Relaxed structures: I-43m Li3NbO4(100) on Fd-3m CoAl2O4(100)

1 cell of Li3NbO4(100) on 2 of CoAl2O4(100), with [001] along [001]; the film is strained by −3.5% and −3.5% in the plane and +3.8% along its normal. The learned potential PET-MAD placed the film on the substrate, for up to three pairs of terminations. DFT then relaxed up to 6 Å on each side of the interface, with the rest of the substrate held and the rest of the film rigid, and the same atoms of each slab alone.

The interface (36 Al, 18 Co, 60 Li, 20 Nb and 152 O atoms), relaxed in r2SCAN+rVV10:
286
Lattice="5.7049 5.7049 0 -5.7049 5.7049 0 0 0 53.76" pbc="T T F"
O -4.45 5.503 6.596
O 1.254 5.503 6.596
O -1.611 4.053 7.115
O -1.611 9.758 7.115
Al -0.076 4.783 7.263
Al -0.076 10.488 7.263
Co -2.994 5.496 7.755
Co 2.711 5.496 7.755
O -0.1 1.723 8.771
Al -1.519 2.963 8.81
O -0.1 7.428 8.771
Al -1.519 8.668 8.81
O 0.092 4.169 8.938
O -2.916 7.298 8.924
O 2.789 7.298 8.924
O 0.092 9.873 8.938
Al 1.335 2.791 9.16
O -3.001 4.104 9.174
O 2.704 4.104 9.174
Al 1.335 8.496 9.16
Co -0.002 0.186 9.98
Co -0.002 5.891 9.98
O -1.611 2.85 10.83
O -1.611 8.555 10.83
O 1.567 2.779 10.969
Al -2.87 4.267 11.007
Al 2.835 4.267 11.007
Al -2.826 7.115 10.969
Al 2.879 7.115 10.969
O 1.566 8.484 10.969
O -4.128 5.715 11.102
O -1.587 5.705 11.089
O 1.576 5.715 11.102
O 4.118 5.705 11.089
Co -0.073 2.852 12.012
Co -0.073 8.557 12.012
O -2.852 4.442 12.889
O 2.852 4.442 12.889
O -2.852 6.968 12.889
O 2.852 6.968 12.889
Al -4.279 5.705 13.005
Al -1.426 5.705 13.005
Al 1.426 5.705 13.005
Al 4.279 5.705 13.005
O 0 1.263 13.12
O 0 4.442 13.12
O 0 6.968 13.12
O 0 10.147 13.12
Co -2.852 2.852 14.013
Co 2.852 2.852 14.013
O -4.442 5.705 14.906
O -1.263 5.705 14.906
O 1.263 5.705 14.906
O 4.442 5.705 14.906
Al 0 1.426 15.022
Al 0 4.279 15.022
Al 0 7.131 15.022
Al 0 9.984 15.022
O -1.263 2.852 15.137
O 1.263 2.852 15.137
O -1.263 8.557 15.137
O 1.263 8.557 15.137
Co -2.852 5.705 16.03
Co 2.852 5.705 16.03
O 0 1.59 16.923
O 0 4.115 16.923
O 0 7.295 16.923
O 0 9.82 16.923
Al -1.426 2.852 17.039
Al 1.426 2.852 17.039
Al -1.426 8.557 17.039
Al 1.426 8.557 17.039
O -2.852 4.115 17.154
O 2.852 4.115 17.154
O -2.852 7.295 17.154
O 2.852 7.295 17.154
Co 0 0 18.047
Co 0 5.705 18.047
O -1.59 2.852 18.94
O 1.59 2.852 18.94
O -1.59 8.557 18.94
O 1.59 8.557 18.94
Al -2.852 4.279 19.056
Al 2.852 4.279 19.056
Al -2.852 7.131 19.056
Al 2.852 7.131 19.056
O -4.115 5.705 19.171
O -1.59 5.705 19.171
O 1.59 5.705 19.171
O 4.115 5.705 19.171
Co 0 2.855 20.032
Co 0 8.555 20.032
O -2.849 4.425 20.982
O 2.857 4.427 20.98
O -2.849 6.985 20.982
O 2.856 6.983 20.98
O -0.027 1.256 21.129
O -0.038 4.449 21.135
Al -4.265 5.705 21.06
Al -1.451 5.705 21.081
Al 1.432 5.705 21.058
Al 4.26 5.705 21.072
O -0.038 6.961 21.135
O -0.027 10.155 21.129
Co -2.822 2.846 22.219
Co -2.822 8.564 22.219
O 1.229 5.705 22.938
Al 0.054 1.452 22.962
O 1.173 2.847 23.033
Al 0.054 4.254 22.973
O -4.451 5.705 22.959
O -1.204 5.705 23.026
O 4.531 5.705 22.997
Al 0.054 7.157 22.972
O 1.173 8.564 23.033
Al 0.054 9.959 22.962
O -1.174 2.868 23.504
O -1.174 8.542 23.503
Co 2.851 5.707 24.089
Co -2.868 5.706 24.173
Al -2.07 2.841 25.156
O 2.698 4.258 25.17
O 2.696 7.154 25.172
Al -2.069 8.57 25.154
O -3.006 4.269 25.324
O -3.006 7.144 25.323
O -1.348 2.957 26.794
O -1.347 8.454 26.792
Li 2.748 4.474 27.041
Li 2.75 6.939 27.044
Li 0.117 4.234 27.391
O -4.133 5.707 27.441
O -1.477 5.706 27.424
Li 0.119 7.178 27.387
Li -0.043 1.554 27.455
O 1.522 2.82 27.505
Nb -2.855 4.188 27.519
Nb -2.854 7.225 27.519
O 1.521 8.593 27.506
Li -0.044 9.858 27.455
O 1.417 5.707 27.634
O 4.305 5.706 27.594
O -2.728 4.229 29.41
Nb 4.481 5.707 29.445
O -2.727 7.184 29.409
Nb 1.29 5.707 29.49
O 0.005 1.409 29.615
Li 1.431 2.799 29.618
Li -1.418 5.706 29.642
Li 1.431 8.614 29.619
O 0.005 10.004 29.616
O 0.079 4.303 29.665
O 0.079 7.111 29.666
Li -1.262 2.935 29.845
O 2.907 4.362 29.784
Li -4.176 5.707 29.753
O 2.907 7.052 29.784
Li -1.262 8.477 29.845
Li -2.784 4.332 31.563
Li -2.783 7.081 31.564
Li 0.137 1.521 31.712
Li -0.004 4.19 31.743
O 1.559 5.707 31.693
O 4.258 5.707 31.673
Li -0.003 7.223 31.744
Li 0.137 9.893 31.712
O -1.396 2.822 31.788
O 1.528 2.882 31.764
O 1.528 8.532 31.766
O -1.396 8.59 31.788
O -4.202 5.707 31.92
O -1.386 5.705 31.937
Nb 2.91 4.105 31.981
Nb 2.91 7.308 31.983
O 2.909 4.296 33.848
Nb -4.395 5.707 33.802
Nb -1.192 5.706 33.804
O 2.915 7.119 33.851
O 0.095 1.396 34.004
Li -1.264 2.784 34.042
Li 1.386 2.921 34.043
O 0.024 4.313 34.005
O 0.027 7.098 34.002
Li 1.379 8.495 34.043
Li -1.26 8.621 34.043
O 0.091 10.022 34.004
O -2.799 4.362 34.109
O -2.789 7.051 34.107
Li 1.526 5.709 34.194
Li 4.299 5.703 34.193
Li 2.91 4.318 35.926
Li 2.915 7.091 35.928
O -4.138 5.714 36.014
O -1.45 5.702 36.014
Li -0.005 1.533 36.081
O 1.523 2.823 36.118
O -1.402 2.887 36.116
Li 0.123 4.173 36.08
Li 0.128 7.234 36.081
O -1.4 8.524 36.114
O 1.516 8.595 36.117
Li -0.009 9.884 36.081
Nb -2.794 4.103 36.317
O 1.502 5.71 36.271
O 4.324 5.704 36.272
Nb -2.792 7.309 36.32
Nb 1.31 5.707 38.141
Nb 4.513 5.706 38.143
O -2.796 4.296 38.188
O -2.79 7.119 38.19
O 0.027 1.393 38.341
O 0.091 4.317 38.343
O 0.094 7.101 38.343
O 0.024 10.018 38.344
Li 1.379 2.79 38.382
Li -1.26 2.916 38.383
O 2.906 4.362 38.448
O 2.916 7.051 38.446
Li -1.264 8.488 38.381
Li 1.386 8.626 38.382
Li -4.179 5.709 38.533
Li -1.406 5.703 38.532
Li -2.795 4.318 40.266
Li -2.79 7.091 40.267
Li 0.128 1.529 40.42
Li -0.01 4.179 40.42
O 1.567 5.714 40.354
O 4.255 5.702 40.353
Li -0.004 7.238 40.42
Li 0.123 9.878 40.419
O -1.4 2.82 40.454
O 1.516 2.89 40.456
O 1.523 8.528 40.457
O -1.402 8.592 40.456
O -4.203 5.71 40.61
O -1.381 5.704 40.611
Nb 2.911 4.103 40.656
Nb 2.913 7.309 40.659
O 2.909 4.296 42.527
Nb -4.395 5.707 42.481
Nb -1.192 5.706 42.483
O 2.915 7.119 42.529
O 0.088 1.395 42.673
Li -1.265 2.794 42.72
Li 1.384 2.912 42.72
O 0.028 4.313 42.675
O 0.028 7.1 42.675
Li 1.383 8.499 42.72
Li -1.266 8.616 42.723
O 0.089 10.019 42.675
O -2.793 4.365 42.776
Li 1.518 5.705 42.849
O -2.795 7.049 42.776
Li 4.307 5.704 42.85
Li 2.91 4.317 44.57
Li 2.909 7.095 44.565
Li -0.003 1.536 44.727
Li 0.12 4.171 44.726
O -4.139 5.707 44.689
O -1.45 5.709 44.688
Li 0.118 7.24 44.73
Li -0.001 9.876 44.732
O 1.512 2.829 44.786
O -1.395 2.881 44.786
O -1.397 8.534 44.786
O 1.515 8.584 44.787
O 1.47 5.706 44.92
O 4.353 5.71 44.92
Nb -2.794 4.094 44.994
Nb -2.795 7.321 44.994
O -2.795 4.286 46.848
Nb 1.364 5.708 46.783
Nb 4.455 5.709 46.783
O -2.797 7.129 46.847
O -0.02 1.38 47.126
Li 1.387 2.805 47.092
Li -1.269 2.903 47.096
O 0.135 4.333 47.129
Li -4.207 5.707 47.125
Li -1.38 5.707 47.129
O 0.132 7.084 47.12
Li -1.27 8.513 47.087
Li 1.392 8.604 47.096
O -0.018 10.039 47.12
O 2.911 4.423 47.164
O 2.907 6.991 47.175

The strained slab of I-43m Li3NbO4(100) alone (60 Li, 20 Nb and 80 O atoms), relaxed in r2SCAN+rVV10:
160
Lattice="5.7049 5.7049 0 -5.7049 5.7049 0 0 0 33.6" pbc="T T F"
O -4.067 5.708 6.83
O -1.513 5.707 6.827
Li 0.013 1.526 6.917
O 1.541 2.776 6.897
O -1.415 2.934 6.898
Li 0.11 4.187 6.914
Li 2.914 4.291 6.876
Li 2.915 7.125 6.875
Li 0.112 7.23 6.911
O -1.414 8.48 6.894
O 1.54 8.64 6.894
Li 0.012 9.889 6.913
Nb -2.79 4.165 7.238
O 1.493 5.708 7.168
O 4.337 5.707 7.167
Nb -2.789 7.25 7.239
Nb 1.307 5.708 9.019
Nb 4.522 5.708 9.019
O -2.791 4.274 9.101
O -2.789 7.142 9.101
O 0.036 1.397 9.234
O 0.088 4.314 9.235
O 0.088 7.102 9.236
O 0.036 10.019 9.235
Li 1.383 2.795 9.289
Li -1.259 2.916 9.29
O 2.914 4.361 9.329
O 2.915 7.056 9.329
Li -1.258 8.499 9.292
Li 1.382 8.621 9.291
Li -4.183 5.708 9.456
Li -1.398 5.707 9.459
Li -2.792 4.311 11.175
O 1.57 5.709 11.247
O 4.26 5.708 11.247
Li -2.79 7.105 11.175
Li 0.123 1.531 11.302
O -1.399 2.821 11.348
O 1.524 2.89 11.348
Li 0 4.181 11.306
Li 0.001 7.234 11.306
O 1.523 8.527 11.349
O -1.399 8.595 11.349
Li 0.123 9.887 11.304
Nb 2.915 4.113 11.547
O -4.198 5.709 11.5
O -1.383 5.707 11.502
Nb 2.915 7.304 11.549
O 2.912 4.298 13.417
Nb -4.393 5.71 13.37
Nb -1.189 5.708 13.372
O 2.917 7.121 13.419
O 0.097 1.398 13.572
Li -1.261 2.786 13.61
Li 1.389 2.923 13.611
O 0.026 4.315 13.573
O 0.029 7.101 13.57
Li 1.382 8.497 13.611
Li -1.257 8.623 13.612
O 0.093 10.024 13.572
O -2.796 4.364 13.677
O -2.786 7.053 13.675
Li 1.528 5.711 13.762
Li 4.301 5.706 13.761
Li 2.912 4.32 15.495
Li 2.918 7.094 15.496
Li -0.002 1.535 15.649
Li 0.126 4.175 15.648
O -4.136 5.716 15.582
O -1.447 5.704 15.582
Li 0.13 7.236 15.649
Li -0.007 9.887 15.649
O 1.525 2.826 15.686
O -1.399 2.889 15.685
O -1.397 8.527 15.683
O 1.518 8.597 15.685
O 1.504 5.712 15.839
O 4.326 5.707 15.84
Nb -2.791 4.106 15.885
Nb -2.789 7.311 15.888
Nb 1.312 5.71 17.71
Nb 4.516 5.708 17.712
O -2.793 4.298 17.756
O -2.788 7.121 17.758
O 0.029 1.396 17.91
O 0.093 4.319 17.911
O 0.097 7.103 17.911
Li -1.261 8.491 17.95
O 0.026 10.02 17.912
Li 1.382 2.792 17.95
Li -1.257 2.919 17.951
O 2.909 4.364 18.017
O 2.919 7.053 18.015
Li 1.389 8.628 17.95
Li -4.177 5.711 18.102
Li -1.404 5.706 18.101
Li -2.793 4.32 19.834
Li -2.787 7.094 19.836
O 1.569 5.716 19.922
O 4.258 5.704 19.921
Li 0.13 1.531 19.988
O -1.397 2.822 20.022
O 1.518 2.892 20.024
Li -0.007 4.182 19.988
Li -0.002 7.24 19.989
O 1.525 8.53 20.026
O -1.399 8.594 20.024
Li 0.126 9.88 19.988
Nb 2.913 4.106 20.224
O -4.201 5.712 20.178
O -1.379 5.707 20.179
Nb 2.915 7.311 20.227
Nb -4.393 5.71 22.049
O 2.912 4.298 22.095
Nb -1.189 5.708 22.051
O 2.917 7.121 22.098
O 0.091 1.397 22.242
O 0.031 4.316 22.243
O 0.031 7.103 22.244
O 0.092 10.021 22.243
Li -1.263 2.796 22.288
Li 1.387 2.914 22.288
O -2.791 4.367 22.344
O -2.792 7.051 22.345
Li 1.386 8.501 22.288
Li -1.264 8.618 22.291
Li 1.52 5.708 22.417
Li 4.309 5.706 22.418
Li 2.912 4.319 24.139
Li 2.912 7.097 24.133
Li 0 1.539 24.295
Li 0.122 4.173 24.294
O -4.137 5.709 24.257
O -1.448 5.711 24.256
Li 0.121 7.242 24.299
Li 0.002 9.878 24.3
O 1.515 2.831 24.355
O -1.393 2.883 24.355
O -1.394 8.536 24.354
O 1.517 8.586 24.356
O 1.472 5.708 24.489
O 4.355 5.712 24.488
Nb -2.791 4.096 24.563
Nb -2.792 7.323 24.563
O -2.792 4.288 26.416
Nb 1.366 5.71 26.351
Nb 4.458 5.711 26.351
O -2.794 7.131 26.416
O -0.018 1.382 26.694
Li 1.389 2.808 26.66
Li -1.267 2.905 26.664
O 0.138 4.335 26.697
O 2.914 4.425 26.732
Li -4.205 5.709 26.694
Li -1.377 5.71 26.697
O 2.909 6.993 26.744
O 0.135 7.086 26.688
Li -1.267 8.515 26.656
Li 1.394 8.606 26.664
O -0.016 10.041 26.688

The interface (36 Al, 18 Co, 60 Li, 20 Nb and 152 O atoms), relaxed in r2SCAN+rVV10:
286
Lattice="5.7049 5.7049 0 -5.7049 5.7049 0 0 0 53.76" pbc="T T F"
O -4.49 5.287 6.53
O 1.215 5.287 6.53
O -1.497 3.502 7.02
O -1.497 9.207 7.02
Al -0.114 4.462 7.109
Al -0.114 10.167 7.109
Co -3.336 5.655 7.919
Co 2.369 5.655 7.919
Al -1.513 2.875 8.742
Al -1.513 8.58 8.742
O -0.05 1.711 8.829
O -0.05 7.416 8.829
O 0.076 4.184 8.883
O 0.076 9.889 8.883
O -2.946 7.283 8.951
O 2.759 7.283 8.951
O -2.967 4.114 9.107
O 2.737 4.114 9.107
Al 1.321 2.836 9.17
Al 1.321 8.541 9.17
Co -0.013 0.146 9.95
Co -0.013 5.851 9.95
O -1.621 2.843 10.812
O -1.621 8.548 10.812
O 1.577 2.819 10.957
Al -2.849 4.276 10.972
Al 2.855 4.276 10.972
Al -2.837 7.123 10.972
Al 2.868 7.123 10.972
O 1.577 8.524 10.957
O -4.123 5.716 11.08
O -1.588 5.707 11.07
O 1.582 5.716 11.08
O 4.117 5.707 11.07
Co -0.079 2.852 11.988
Co -0.079 8.557 11.988
O -2.852 4.442 12.869
O 2.852 4.442 12.869
O -2.852 6.968 12.869
O 2.852 6.968 12.869
Al -4.279 5.705 12.984
Al -1.426 5.705 12.984
Al 1.426 5.705 12.984
Al 4.279 5.705 12.984
O 0 1.263 13.1
O 0 4.442 13.1
O 0 6.968 13.1
O 0 10.147 13.1
Co -2.852 2.852 13.993
Co 2.852 2.852 13.993
O -4.442 5.705 14.886
O -1.263 5.705 14.886
O 1.263 5.705 14.886
O 4.442 5.705 14.886
Al 0 1.426 15.001
Al 0 4.279 15.001
Al 0 7.131 15.001
Al 0 9.984 15.001
O -1.263 2.852 15.117
O 1.263 2.852 15.117
O -1.263 8.557 15.117
O 1.263 8.557 15.117
Co -2.852 5.705 16.01
Co 2.852 5.705 16.01
O 0 1.59 16.903
O 0 4.115 16.903
O 0 7.295 16.903
O 0 9.82 16.903
Al -1.426 2.852 17.018
Al 1.426 2.852 17.018
Al -1.426 8.557 17.018
Al 1.426 8.557 17.018
O -2.852 4.115 17.134
O 2.852 4.115 17.134
O -2.852 7.295 17.134
O 2.852 7.295 17.134
Co 0 0 18.027
Co 0 5.705 18.027
O -1.59 2.852 18.92
O 1.59 2.852 18.92
O -1.59 8.557 18.92
O 1.59 8.557 18.92
Al -2.852 4.279 19.035
Al 2.852 4.279 19.035
Al -2.852 7.131 19.035
Al 2.852 7.131 19.035
O -4.115 5.705 19.151
O -1.59 5.705 19.151
O 1.59 5.705 19.151
O 4.115 5.705 19.151
Co 0.002 2.776 20.033
Co 0.003 8.476 20.035
O -2.857 4.436 20.947
O 2.844 4.43 20.943
Al -4.28 5.718 21.04
Al -1.434 5.713 21.048
Al 1.427 5.719 21.042
Al 4.27 5.713 21.04
O -2.856 6.978 20.957
O 2.849 6.977 20.956
O 0.001 4.434 21.062
O -0.005 10.14 21.05
O -0.007 1.232 21.213
O -0.013 6.931 21.215
Co 2.812 2.85 22.146
Co 2.818 8.556 22.15
Al 0.023 4.163 22.845
Al 0.005 9.868 22.836
O -1.263 5.606 22.945
O 4.439 5.593 22.919
O -4.453 5.612 22.989
O 1.258 5.609 23.001
O 1.188 2.824 23.144
O 1.161 8.525 23.084
Al 0.021 1.362 23.235
Al 0.026 7.07 23.246
O -1.241 2.881 23.269
O -1.279 8.602 23.312
Co -2.852 5.154 23.954
Co 2.873 5.207 23.976
O -0.382 1.301 24.993
O -0.277 7.08 25.02
Al -1.437 2.673 25.176
O -2.645 3.924 25.242
Al -1.409 8.378 25.214
O 3.185 4.035 25.358
Li 0.201 1.103 26.836
Li 0.226 6.889 26.861
O -1.174 2.763 26.997
Li -2.831 4.184 27.084
O -1.339 8.403 27.056
O 1.51 5.358 27.28
O 1.542 2.783 27.444
Nb 3.085 4.165 27.532
O -1.187 5.465 27.539
O 4.37 5.51 27.536
Li 0.206 9.793 27.512
Li -2.532 6.864 27.624
O -4.14 5.524 27.657
Li 3.243 7.081 27.674
O 1.593 8.336 27.67
Nb 0.04 4.094 27.766
O 3.013 4.049 29.441
Nb -4.154 5.693 29.51
Nb 1.55 8.17 29.513
O 0.106 4.029 29.612
Li 4.364 5.561 29.672
O -2.726 6.901 29.689
O 2.994 6.973 29.699
O 0.188 1.199 29.809
Li 1.61 2.687 29.81
Li -1.221 5.611 29.751
O 0.195 6.942 29.808
Li -1.354 8.269 29.841
O 0.211 9.771 29.77
O -2.804 4.075 29.867
Li -1.202 2.507 29.968
Li 1.609 5.465 29.973
Li 0.179 4.067 31.694
Li 2.966 4.065 31.656
O -4.151 5.42 31.747
Li 0.06 1.271 31.815
O 4.448 5.455 31.833
Li 0.039 6.865 31.803
Li 3.1 6.855 31.807
Li -2.619 6.996 31.794
O -1.259 8.397 31.835
O 1.557 8.441 31.755
O -1.321 2.679 31.885
O -1.324 5.47 31.857
O 1.576 2.67 32.007
Nb -2.546 4.082 32.049
O 1.575 5.477 32.003
Nb -0.027 9.783 32.055
Nb 1.563 2.474 33.875
O -2.73 4.08 33.924
Nb 1.562 5.678 33.877
O 0.152 9.779 33.922
O 0.172 1.256 34.077
Li -1.354 2.544 34.116
Li -1.361 5.606 34.115
Li 4.477 5.61 34.117
O 0.169 6.894 34.078
O 2.954 6.897 34.075
O -2.748 6.964 34.077
Li -1.223 8.256 34.116
O 0.218 4.071 34.182
O 2.907 4.081 34.18
Li -4.146 5.464 34.266
Li 1.565 8.396 34.267
Li -2.758 4.08 36.001
Li 0.174 9.779 36
O 1.569 2.732 36.087
O 1.558 5.42 36.087
Li 0.035 1.155 36.154
O -1.254 2.681 36.19
O -1.258 5.468 36.19
O 4.38 5.47 36.188
Li -2.611 6.865 36.154
Li 0.029 6.993 36.153
Li 3.09 6.997 36.154
O -1.321 8.392 36.191
O -4.145 5.489 36.345
O 1.565 8.371 36.344
Nb -0.041 4.076 36.39
Nb 3.164 4.078 36.393
Nb -4.143 5.678 38.217
Nb 1.563 8.179 38.215
O 0.152 4.074 38.261
O 2.975 4.08 38.263
O 0.169 1.189 38.417
O -2.751 6.897 38.415
O 0.172 6.96 38.416
O 2.957 6.964 38.416
Li -1.223 2.551 38.455
O -2.798 4.081 38.52
Li -1.228 5.61 38.456
Li 4.344 5.606 38.455
Li -1.354 8.249 38.455
O 0.218 9.776 38.522
Li 1.565 2.691 38.606
Li 1.559 5.464 38.606
Li 0.174 4.074 40.339
Li 2.947 4.08 40.341
O -4.147 5.42 40.426
O 1.569 8.436 40.427
Li 0.029 1.288 40.492
O -1.321 2.687 40.531
O -1.325 5.47 40.527
O 4.447 5.468 40.529
Li 0.035 6.86 40.493
Li 3.093 6.865 40.494
Li -2.615 6.997 40.493
O -1.254 8.386 40.529
O 1.565 2.666 40.683
Nb -2.54 4.078 40.732
O 1.56 5.489 40.684
Nb -0.041 9.781 40.729
Nb 1.563 2.474 42.554
O -2.73 4.08 42.603
Nb 1.562 5.678 42.556
O 0.152 9.779 42.6
O 0.17 1.254 42.748
O 0.169 6.898 42.748
O 2.956 6.898 42.748
O -2.75 6.958 42.747
Li -1.35 2.548 42.793
O 0.221 4.077 42.849
O 2.905 4.075 42.85
Li -1.35 5.605 42.793
Li 4.471 5.604 42.796
Li -1.232 8.254 42.793
Li -4.145 5.472 42.923
Li 1.561 8.387 42.922
Li -2.755 4.074 44.638
Li 0.173 9.779 44.644
Li 0.027 1.164 44.805
O 1.563 2.731 44.762
O 1.564 5.419 44.761
Li -2.608 6.867 44.8
Li 0.026 6.99 44.8
Li 3.095 6.988 44.804
O -1.265 2.679 44.861
O -1.263 5.474 44.859
O 4.39 5.473 44.859
O -1.315 8.382 44.86
O -4.139 5.518 44.993
O 1.561 8.339 44.994
Nb -0.05 4.076 45.068
Nb 3.176 4.075 45.068
O 0.141 4.075 46.921
O 2.985 4.073 46.921
Nb -4.14 5.62 46.856
Nb 1.564 8.234 46.856
O 0.19 1.147 47.193
Li -1.246 2.557 47.169
Li 1.562 2.662 47.199
O -2.858 4.071 47.248
Li 1.563 5.49 47.202
Li -1.242 5.601 47.169
Li 4.369 5.6 47.16
O -2.764 6.849 47.199
O 0.189 7.005 47.202
O 2.939 7.002 47.193
Li -1.339 8.256 47.166
O 0.278 9.781 47.237
